Relaxed surfaces of Hf4O (Cmce)

Miller indices refer to the conventional cell with roughly a = 6.4 Å, b = 11.2 Å, c = 5.1 Å. A slab's termination, or an adsorbate's site, needn't be the most stable one. Unless it was free, the lattice is the bulk crystal's, which may come from another functional.

A (010) slab (48 Hf and 12 O atoms), relaxed in r2SCAN:
60
Lattice="8.1931 0 0 1.9048 7.9686 0 0 0 31.7671" pbc="T T F"
O 8.965 4.167 7.747
O 2.083 7.787 7.746
Hf 9.621 5.977 8.418
Hf 7.094 3.991 8.51
Hf 3.953 7.962 8.509
Hf 4.572 1.993 8.565
Hf 7.385 0.995 9.275
Hf 1.758 2.988 9.275
Hf 4.238 5.004 9.476
Hf 6.81 6.949 9.476
Hf 3.323 0.963 11.227
Hf 5.822 3.022 11.226
Hf 8.393 4.97 11.275
Hf 2.656 6.983 11.276
Hf 0.475 1.991 12.146
Hf 6.137 0.003 12.189
Hf 3.007 3.981 12.186
Hf 5.525 5.977 12.209
O 2.515 1.994 13.078
O 6.631 1.989 13.08
O 3.475 5.971 13.113
O 7.574 5.984 13.114
Hf 2.046 0.007 13.999
Hf 4.573 1.993 13.988
Hf 7.1 3.977 13.996
Hf 9.621 5.977 14.016
Hf 7.434 0.97 14.948
Hf 1.712 3.011 14.941
Hf 4.282 4.954 14.956
Hf 6.767 7.003 14.964
Hf 3.284 1.023 16.819
Hf 5.855 2.958 16.804
Hf 8.341 5.007 16.811
Hf 2.717 6.95 16.827
Hf 0.479 1.986 17.768
Hf 3.002 3.984 17.751
Hf 5.522 5.983 17.771
Hf 8.049 7.968 17.78
O 4.087 0.004 18.687
O 0.954 3.99 18.655
O 5.049 3.977 18.653
O 1.914 7.967 18.689
Hf 2.049 0.002 19.621
Hf 4.581 1.989 19.578
Hf 7.097 3.984 19.558
Hf 9.616 5.98 19.581
Hf 7.395 1.03 20.54
Hf 1.773 2.978 20.491
Hf 4.229 4.99 20.492
Hf 6.8 6.939 20.541
Hf 5.812 3.012 22.291
Hf 8.384 4.957 22.291
Hf 3.333 0.997 22.492
Hf 2.671 6.972 22.492
Hf 8.05 7.968 23.202
Hf 8.669 1.999 23.258
Hf 3.002 3.984 23.349
Hf 5.528 5.969 23.257
O 2.347 2.174 24.021
O 3.657 5.794 24.02

A (010) slab (24 Hf and 6 O atoms), relaxed in r2SCAN with the first 14 atoms held:
30
Lattice="5.0754 0 0 0 6.4317 0 0 0 30.8664" pbc="T T F"
Hf 3.807 1.608 12.188
Hf 3.807 4.824 12.188
O 2.538 0 13.089
O 0 3.216 13.089
Hf 1.269 1.608 13.99
Hf 1.269 4.824 13.99
Hf 3.829 0 14.96
Hf 3.785 3.216 14.96
Hf 1.291 0 16.807
Hf 1.247 3.216 16.807
Hf 3.807 1.608 17.777
Hf 3.807 4.824 17.777
O 0 0 18.678
O 2.538 3.216 18.678
O 0.205 0 7.758
O 2.333 3.216 7.758
Hf 1.269 1.608 8.458
Hf 1.269 4.824 8.458
Hf 3.805 0 9.315
Hf 3.808 3.216 9.315
Hf 1.246 0 11.266
Hf 1.291 3.216 11.266
Hf 1.269 1.608 19.584
Hf 1.269 4.824 19.584
Hf 3.78 0 20.548
Hf 3.834 3.216 20.548
Hf 1.265 0 22.346
Hf 1.272 3.216 22.346
Hf 3.807 1.608 23.21
Hf 3.807 4.824 23.21

A (001) slab (24 Hf and 6 O atoms), relaxed in r2SCAN with the first 10 atoms held:
30
Lattice="6.4317 0 0 3.2158 5.589 0 0 0 28.9795" pbc="T T F"
Hf 3.216 1.871 12.62
Hf 6.432 1.871 12.575
Hf 4.824 4.688 12.597
Hf 8.04 4.688 12.597
O 0 0 13.866
Hf 1.608 0.901 15.135
Hf 4.824 0.901 15.135
Hf 6.432 3.718 15.113
Hf 3.216 3.718 15.157
O 3.216 0 16.404
Hf 6.432 1.88 7.522
Hf 3.216 1.874 7.633
Hf 4.838 4.599 7.572
Hf 8.025 4.599 7.572
O 6.432 0.014 8.788
Hf 1.613 0.884 10.017
Hf 4.819 0.884 10.017
Hf 3.216 3.722 10.035
Hf 6.432 3.719 10.003
O 3.216 0.005 11.318
Hf 3.216 1.859 17.734
Hf 6.432 1.876 17.699
Hf 4.836 4.712 17.697
Hf 8.028 4.712 17.697
O 6.432 0.024 18.913
Hf 3.216 3.711 20.094
Hf 1.622 0.857 20.249
Hf 4.81 0.857 20.249
Hf 6.432 3.75 20.23
O 3.216 0.011 21.184

A (041) slab (80 Hf and 20 O atoms), relaxed in r2SCAN:
100
Lattice="12.0258 0 0 -3.4398 12.3949 0 0 0 27.2399" pbc="T T F"
O 0.104 0.028 7.843
Hf 1.951 0.541 8.521
O 9.012 2.508 8.542
O 7.294 8.692 8.541
Hf 7.947 0.537 8.629
Hf 7.118 3.652 8.636
Hf 0.24 6.741 8.601
Hf 6.261 6.734 8.633
Hf 5.366 9.833 8.627
Hf 1.056 3.662 8.658
Hf -0.65 9.8 8.662
Hf 10.926 1.371 8.863
Hf 8.349 10.653 8.866
Hf 5.064 1.411 8.967
Hf 4.112 4.485 8.963
Hf 10.124 4.478 9.024
Hf 3.355 7.6 8.976
Hf 9.262 7.576 9.025
Hf 2.376 10.666 8.98
O 6.042 5.013 9.97
O 4.319 11.212 9.977
Hf 2.803 2.453 10.949
Hf 6.304 11.764 10.912
Hf 8.77 2.435 10.978
Hf 1.954 5.54 10.963
Hf 7.977 5.55 10.989
Hf 7.042 8.629 10.977
Hf 1.089 8.652 10.968
Hf 0.225 11.74 10.955
O 4.743 1.316 11.172
O 3.03 7.516 11.18
Hf 0.689 0.191 11.393
Hf 6.664 0.166 11.372
Hf -0.224 3.258 11.366
Hf 5.792 3.288 11.369
Hf -1.012 6.394 11.353
Hf 4.942 6.36 11.372
Hf -1.954 9.487 11.368
Hf 4.078 9.496 11.376
O 1.742 3.821 12.411
O 0.024 10.019 12.413
Hf 4.503 1.249 13.42
Hf 3.69 4.362 13.412
Hf 9.711 4.36 13.447
Hf 2.775 7.446 13.423
Hf 8.849 7.463 13.449
Hf 1.98 10.562 13.41
Hf 10.556 1.268 13.452
Hf 7.978 10.554 13.454
O 0.455 0.126 13.62
O -1.264 6.324 13.62
Hf 1.519 2.094 13.785
Hf 7.517 2.086 13.83
Hf 0.648 5.185 13.791
Hf 6.722 5.202 13.817
Hf -0.214 8.287 13.793
Hf 5.807 8.286 13.828
Hf -1.059 11.38 13.788
Hf 4.994 11.399 13.82
O 9.473 2.629 14.826
O 7.755 8.827 14.829
Hf 0.222 0.062 15.847
Hf 6.272 0.087 15.868
Hf -0.574 3.161 15.872
Hf 5.419 3.152 15.864
Hf -1.517 6.254 15.887
Hf 4.554 6.288 15.868
Hf -2.305 9.389 15.874
Hf 3.705 9.359 15.871
O 6.467 5.132 16.06
O 4.754 11.332 16.068
Hf 3.193 0.884 16.328
Hf 9.272 0.908 16.285
Hf 2.455 4.019 16.263
Hf 8.408 3.996 16.272
Hf 1.52 7.098 16.251
Hf 7.543 7.108 16.277
Hf 0.727 10.213 16.262
Hf 6.694 10.195 16.291
O 5.178 1.436 17.263
O 3.455 7.635 17.27
Hf 0.235 5.072 18.215
Hf -0.627 8.17 18.216
Hf 7.121 1.982 18.26
Hf 6.142 5.048 18.264
Hf 5.385 8.163 18.277
Hf 4.433 11.237 18.273
Hf 1.148 1.995 18.374
Hf -1.429 11.277 18.377
Hf 4.131 2.815 18.613
Hf 10.147 2.847 18.578
Hf 3.236 5.914 18.607
Hf 9.257 5.906 18.639
Hf 2.379 8.995 18.604
Hf 8.441 8.986 18.582
Hf 1.55 12.11 18.611
O 2.203 3.956 18.699
O 0.485 10.139 18.698
Hf 7.546 12.106 18.719
O 0.807 0.225 19.397

A (221) slab (80 Hf and 20 O atoms), relaxed in r2SCAN:
100
Lattice="6.4482 0 0 -0.0329 23.1619 0 0 0 27.2159" pbc="T T F"
O 4.864 0.781 7.757
O 3.208 20.448 8.536
Hf 4.761 22.029 8.461
Hf 0.052 4.7 8.599
Hf 3.243 4.689 8.583
O 0.002 8.913 8.562
Hf 1.623 10.457 8.649
Hf 0.027 16.206 8.586
Hf 3.235 16.22 8.62
Hf 4.814 10.487 8.662
Hf 1.58 22.04 8.706
Hf 6.443 1.534 8.849
Hf 3.283 1.482 8.883
Hf 1.605 7.276 9.002
Hf 4.938 7.339 9.018
Hf 0.014 13.056 8.995
Hf 3.212 13.09 9.029
Hf 4.822 18.808 8.99
Hf 1.697 18.868 8.993
O 4.871 5.342 9.946
O 1.625 16.9 9.96
Hf 4.842 3.302 10.876
Hf 1.642 3.389 10.925
Hf 3.223 9.107 10.942
Hf 4.846 14.942 10.939
Hf -0.018 20.681 10.901
Hf 3.165 20.686 10.927
Hf 6.416 9.131 10.953
Hf 1.6 14.909 10.982
O 3.225 1.764 11.119
O 0.013 13.331 11.195
Hf 4.834 0.149 11.337
Hf 1.626 0.207 11.392
Hf 0.025 6.009 11.389
Hf 3.279 5.97 11.387
Hf 1.63 11.758 11.391
Hf 4.856 11.775 11.419
Hf 0.034 17.556 11.389
Hf 3.234 17.592 11.388
O 4.851 9.777 12.427
O 1.599 21.357 12.392
Hf 0.003 1.97 13.371
Hf 3.219 2.002 13.356
Hf 1.625 7.809 13.428
Hf 4.827 7.78 13.393
Hf 3.22 13.536 13.422
Hf -0.006 13.569 13.409
Hf 1.579 19.372 13.393
Hf 4.825 19.381 13.399
O 3.241 6.214 13.608
O 0 17.795 13.608
Hf 1.654 4.648 13.823
Hf 4.856 4.619 13.788
Hf 0.03 10.458 13.845
Hf 1.623 16.208 13.817
Hf 4.869 16.218 13.823
Hf 0.006 22.021 13.807
Hf 3.228 22.053 13.794
Hf 3.262 10.426 13.86
O 1.63 2.651 14.789
O 4.849 14.232 14.824
Hf 1.625 0.653 15.797
Hf 4.851 0.67 15.825
Hf 0.008 6.418 15.827
Hf 3.202 6.458 15.829
Hf 4.855 12.22 15.824
Hf 3.214 17.998 15.828
Hf 6.414 18.033 15.827
Hf 1.647 12.279 15.879
O -0.013 22.259 16.021
O 3.256 10.664 16.097
Hf 4.849 20.681 16.234
Hf 0.065 3.297 16.263
Hf 3.258 3.321 16.274
Hf 4.839 9.039 16.291
Hf 1.639 9.125 16.339
Hf 0.018 14.909 16.315
Hf 3.283 14.904 16.289
Hf 1.602 20.648 16.277
O 1.61 7.086 17.27
O 4.823 18.689 17.256
Hf 1.543 5.089 18.198
Hf 4.876 5.152 18.214
Hf 4.751 16.721 18.223
Hf 1.626 16.782 18.226
Hf -0.014 22.533 18.221
Hf 3.236 22.499 18.187
Hf 3.198 10.946 18.332
Hf 0.038 10.894 18.367
Hf 4.868 13.55 18.509
Hf 1.668 1.94 18.554
Hf 4.858 1.97 18.567
Hf 3.238 7.739 18.633
Hf 6.43 7.728 18.617
Hf -0.027 19.383 18.63
Hf 3.213 19.37 18.596
O 0.031 3.515 18.654
O 3.24 15.142 18.679
Hf 1.687 13.561 18.755
O 1.617 11.647 19.459

A (110) slab (48 Hf and 12 O atoms), relaxed in r2SCAN:
60
Lattice="8.206 0 0 1.9277 7.9764 0 0 0 31.7242" pbc="T T F"
O 8.025 0.193 7.688
Hf 6.151 0.008 8.478
Hf 8.639 1.947 8.528
Hf 3.026 3.988 8.518
Hf 5.579 5.922 8.518
Hf 2.755 6.985 9.137
Hf 3.28 1.028 9.427
Hf 5.825 2.983 9.445
Hf 8.409 5.026 9.424
O 7.902 2.985 10.292
O 4.752 6.945 10.258
Hf 4.271 4.962 11.219
Hf 7.432 0.95 11.262
Hf 1.714 2.98 11.266
Hf 6.783 6.973 11.255
Hf 2.044 0.003 12.099
Hf 4.588 1.972 12.143
Hf 7.113 4 12.136
Hf 1.448 5.949 12.126
O 2.52 1.977 13.084
O 7.589 5.973 13.085
Hf 8.654 1.996 14.013
Hf 2.984 3.965 14.023
Hf 5.506 5.99 14
Hf 8.055 7.946 14.022
Hf 3.324 0.994 14.907
Hf 5.823 3.003 14.927
Hf 8.389 4.982 14.911
Hf 2.679 6.989 14.922
O 5.35 0.982 15.862
O 2.211 4.97 15.862
Hf 7.377 0.97 16.817
Hf 1.743 2.951 16.802
Hf 4.239 4.958 16.814
Hf 6.805 6.937 16.797
Hf 4.573 1.994 17.702
Hf 7.123 3.95 17.724
Hf 9.644 5.975 17.701
Hf 3.975 7.944 17.711
O 5.039 3.967 18.64
O 10.108 7.963 18.641
Hf 8.656 1.96 19.625
Hf 2.974 3.991 19.598
Hf 5.516 5.94 19.588
Hf 8.04 7.968 19.581
Hf 3.269 1.013 20.462
Hf 5.845 2.967 20.469
Hf 8.357 4.978 20.505
Hf 2.708 6.96 20.459
O 4.727 6.955 21.432
O 7.877 2.995 21.466
Hf 7.421 0.935 22.297
Hf 4.219 4.914 22.3
Hf 6.803 6.957 22.279
Hf 1.667 2.954 22.587
Hf 2.062 0.016 23.196
Hf 4.55 1.956 23.246
Hf 7.049 4.018 23.207
Hf 9.603 5.952 23.206
O 2.676 1.77 24.037

A (021) slab (48 Hf and 12 O atoms), relaxed in r2SCAN:
60
Lattice="8.206 0 0 3.1651 11.8345 0 0 0 26.2721" pbc="T T F"
O 0.13 0.054 7.756
Hf 1.983 0.851 7.889
Hf 8.988 3.849 8.013
Hf 7.677 6.763 7.953
Hf 6.483 9.733 8.008
Hf 7.342 1.386 8.998
Hf 3.571 10.25 8.998
Hf 6.167 4.406 9.16
Hf 4.939 7.31 9.163
O 5.337 2.29 9.31
O 2.824 8.179 9.312
Hf 4.541 0.198 9.72
Hf 3.304 3.161 9.711
Hf 2.042 6.112 9.717
Hf 8.972 9.051 9.725
Hf 1.824 0.786 10.935
Hf 7.51 6.684 10.929
Hf 8.694 3.685 10.961
Hf 6.162 9.634 10.958
O 2.566 4.588 11.279
O 8.26 10.509 11.275
Hf 10.302 11.376 11.493
Hf 5.818 2.476 11.601
Hf 4.592 5.455 11.583
Hf 3.29 8.393 11.596
Hf 4.28 0.068 12.797
Hf 3.007 3.031 12.8
Hf 1.742 5.975 12.805
Hf 8.689 8.959 12.802
O 2.237 0.953 13.136
O 7.923 6.87 13.136
Hf 8.4 1.838 13.475
Hf 7.157 4.781 13.47
Hf 5.897 7.766 13.467
Hf 4.632 10.709 13.472
Hf 4.349 5.347 14.676
Hf 3.047 8.285 14.689
Hf 10.027 11.265 14.671
Hf 5.544 2.364 14.779
O 7.585 3.231 14.997
O 5.073 9.152 14.993
Hf 2.65 1.12 15.337
Hf 1.478 4.106 15.314
Hf 8.335 7.057 15.343
Hf 7.152 10.055 15.311
Hf 6.873 4.69 16.547
Hf 8.139 1.707 16.553
Hf 5.598 7.628 16.555
Hf 4.335 10.579 16.561
O 4.815 5.562 16.961
O 10.508 11.45 16.962
Hf 2.701 6.43 17.109
Hf 9.678 9.334 17.112
Hf 5.339 0.52 17.274
Hf 4.068 3.491 17.274
Hf 1.156 4.007 18.264
Hf 8.169 6.977 18.319
Hf 6.858 9.892 18.259
Hf 2.491 1.055 18.383
O 4.344 1.852 18.516

A (131) slab (32 Hf and 8 O atoms), relaxed in r2SCAN:
40
Lattice="8.1931 0 0 0.6197 8.1826 0 0 0 24.57" pbc="T T F"
Hf 3.206 0.568 7.684
Hf 7.666 4.731 7.736
Hf 1.064 7.4 7.711
Hf 4.934 3.144 7.755
O 5.629 5.226 8.146
O 1.498 5.288 8.127
Hf 3.613 5.906 8.738
Hf 6.436 7.35 8.782
Hf 7.423 1.923 8.897
Hf 2.117 3.2 8.868
Hf 1.699 0.344 10.269
Hf 4.573 1.717 10.313
Hf 6.124 4.46 10.287
Hf 0.717 5.791 10.282
O 2.516 2.376 10.93
O 6.615 2.367 10.97
Hf 3.306 4.415 11.533
Hf 4.896 7.116 11.549
Hf 7.113 0.268 11.613
Hf 0.482 2.997 11.567
Hf 2.985 1.547 12.957
Hf 5.822 2.881 13.021
Hf 7.411 5.582 13.037
Hf 2.042 7.001 13.003
O 4.103 7.63 13.6
O 8.201 7.621 13.64
Hf 5.525 0.098 14.257
Hf 0.206 1.471 14.301
Hf 1.808 4.207 14.288
Hf 4.594 5.537 14.283
Hf 8.6 6.797 15.702
Hf 3.295 8.074 15.673
Hf 4.282 2.647 15.788
Hf 7.104 4.092 15.832
O 1.026 4.71 16.443
O 5.088 4.772 16.424
Hf 3.052 5.267 16.834
Hf 5.784 6.853 16.815
Hf 6.892 1.247 16.886
Hf 1.461 2.598 16.859

A (111) slab (24 Hf and 6 O atoms), relaxed in r2SCAN with the first 10 atoms held:
30
Lattice="6.4482 0 0 3.2076 7.5391 0 0 0 25.0113" pbc="T T F"
Hf 4.866 5.281 11.277
Hf 8.07 5.275 11.253
O 4.844 3.064 11.579
O 6.448 6.834 11.579
Hf 4.823 0.847 11.882
Hf 1.619 0.854 11.906
Hf 3.262 3.22 13.153
Hf 6.466 3.243 13.162
Hf 3.223 6.302 13.75
Hf 6.427 6.325 13.758
Hf 4.947 1.748 7.608
Hf 1.595 1.889 7.71
O 6.482 3.479 7.683
O 8.067 7.256 7.949
Hf 7.999 5.082 8.116
Hf 4.845 4.903 8.27
Hf 3.26 7.34 9.372
Hf 6.443 7.287 9.372
Hf 3.26 2.902 9.935
Hf 6.41 2.906 10.012
Hf 1.652 1.195 15.02
Hf 4.849 1.139 15.061
O 3.223 2.741 15.265
O 4.831 6.515 15.369
Hf 4.841 4.261 15.644
Hf 8.059 4.335 15.717
Hf 3.22 6.721 16.828
Hf 6.443 6.736 16.874
Hf 6.49 2.293 17.323
Hf 3.228 2.302 17.381

A (011) slab (40 Hf and 10 O atoms), relaxed in r2SCAN:
50
Lattice="6.4317 0 0 0 12.2764 0 0 0 25.8087" pbc="T T F"
Hf 1.588 0.415 7.741
Hf 4.844 0.415 7.741
Hf 3.216 7.187 7.991
Hf 0 7.352 8.052
O 3.216 11.161 8.192
O 3.216 5.096 8.403
Hf 0 2.822 8.684
Hf 3.216 2.917 8.652
Hf 1.618 9.863 9.058
Hf 4.813 9.863 9.058
Hf 1.593 5.382 9.787
Hf 4.839 5.382 9.787
Hf 0 0.119 10.213
Hf 3.216 0.165 10.225
O 0 4.066 10.624
O 0 10.211 10.594
Hf 3.216 8.013 10.91
Hf 0 7.976 10.969
Hf 1.627 2.721 11.357
Hf 4.805 2.721 11.357
Hf 1.606 10.46 12.132
Hf 4.826 10.46 12.132
Hf 0 5.203 12.545
Hf 3.216 5.215 12.522
O 3.216 2.991 12.904
O 3.216 9.129 12.904
Hf 0 0.778 13.264
Hf 3.216 0.766 13.287
Hf 1.606 7.798 13.677
Hf 4.826 7.798 13.677
Hf 1.627 3.26 14.452
Hf 4.805 3.26 14.452
Hf 0 10.282 14.84
Hf 3.216 10.245 14.899
O 0 1.915 15.184
O 0 8.046 15.215
Hf 3.216 5.817 15.584
Hf 0 5.862 15.595
Hf 1.593 0.599 16.022
Hf 4.839 0.599 16.022
Hf 1.618 8.395 16.751
Hf 4.813 8.395 16.751
Hf 0 3.159 17.124
Hf 3.216 3.065 17.156
O 3.216 0.885 17.405
O 3.216 7.097 17.617
Hf 0 10.905 17.757
Hf 3.216 11.071 17.817
Hf 1.588 5.567 18.068
Hf 4.844 5.567 18.068
